Relaxed structures: I4/mmm BaO2(001) on P63/m Si3N4(10-10)

6 cells of BaO2(001) on 4 of Si3N4(10-10), with [100] along [1-210]; the film is strained by +2.1% and +0.2% in the plane and −0.2% along its normal. The learned potential PET-MAD placed the film on the substrate, for up to three pairs of terminations. DFT then relaxed up to 6 Å on each side of the interface, with the rest of the substrate held and the rest of the film rigid, and the same atoms of each slab alone.

The strained slab of I4/mmm BaO2(001) alone (36 Ba and 72 O atoms), relaxed in r2SCAN+rVV10:
108
Lattice="0 7.5971 0 -11.6109 0 0 0 0 32" pbc="T T F"
O -9.946 0.442 6.779
O -6.076 0.442 6.779
O -2.206 0.442 6.779
O -9.946 4.24 6.779
O -6.076 4.24 6.779
O -2.206 4.24 6.779
Ba -8.011 2.34 7.55
Ba -4.14 2.34 7.55
Ba -0.27 2.34 7.551
Ba -8.012 6.138 7.55
Ba -4.141 6.138 7.551
Ba -0.271 6.138 7.55
O -9.947 0.443 8.268
O -6.076 0.443 8.268
O -2.206 0.443 8.268
O -9.947 4.242 8.268
O -6.076 4.242 8.268
O -2.206 4.242 8.268
O -8.011 2.345 10.17
O -4.141 2.346 10.17
O -0.27 2.345 10.17
O -8.011 6.144 10.17
O -4.14 6.144 10.17
O -0.27 6.144 10.169
Ba -9.945 0.444 10.907
Ba -6.075 0.444 10.907
Ba -2.205 0.444 10.907
Ba -9.945 4.243 10.907
Ba -6.075 4.243 10.907
Ba -2.205 4.243 10.907
O -8.009 2.346 11.647
O -4.138 2.346 11.647
O -0.268 2.346 11.647
O -8.009 6.144 11.647
O -4.138 6.144 11.647
O -0.268 6.144 11.647
O -9.944 0.447 13.555
O -6.074 0.447 13.555
O -2.203 0.447 13.555
O -9.944 4.245 13.555
O -6.074 4.245 13.555
O -2.203 4.245 13.555
Ba -8.009 2.346 14.301
Ba -4.138 2.346 14.301
Ba -0.268 2.346 14.301
Ba -8.009 6.144 14.301
Ba -4.138 6.144 14.301
Ba -0.268 6.144 14.301
O -9.944 0.447 15.046
O -6.074 0.447 15.046
O -2.203 0.447 15.046
O -9.944 4.245 15.046
O -6.074 4.245 15.046
O -2.203 4.245 15.046
O -8.009 2.346 16.954
O -4.138 2.346 16.954
O -0.268 2.346 16.954
O -8.009 6.144 16.954
O -4.138 6.144 16.954
O -0.268 6.144 16.954
Ba -9.944 0.447 17.699
Ba -6.074 0.447 17.699
Ba -2.203 0.447 17.699
Ba -9.944 4.245 17.699
Ba -6.074 4.245 17.699
Ba -2.203 4.245 17.699
O -8.009 2.346 18.445
O -4.138 2.346 18.445
O -0.268 2.346 18.445
O -8.009 6.144 18.445
O -4.138 6.144 18.445
O -0.268 6.144 18.445
O -9.944 0.447 20.353
O -6.074 0.447 20.353
O -2.203 0.447 20.353
O -9.944 4.245 20.353
O -6.074 4.245 20.353
O -2.203 4.245 20.353
Ba -8.015 2.339 21.088
Ba -4.145 2.339 21.088
Ba -0.274 2.339 21.088
Ba -8.015 6.138 21.088
Ba -4.145 6.138 21.088
Ba -0.274 6.138 21.088
O -9.948 0.447 21.832
O -6.078 0.447 21.832
O -2.207 0.447 21.832
O -9.948 4.246 21.832
O -6.078 4.246 21.832
O -2.207 4.246 21.832
O -8.014 2.34 23.715
O -4.143 2.34 23.715
O -0.273 2.34 23.715
O -8.014 6.139 23.715
O -4.143 6.139 23.715
O -0.273 6.139 23.715
Ba -9.95 0.432 24.451
Ba -6.08 0.432 24.451
Ba -2.21 0.432 24.451
Ba -9.95 4.231 24.451
Ba -6.08 4.231 24.451
Ba -2.21 4.231 24.451
O -8.013 2.337 25.21
O -4.143 2.337 25.21
O -0.273 2.337 25.21
O -8.013 6.135 25.21
O -4.143 6.135 25.21
O -0.273 6.135 25.21
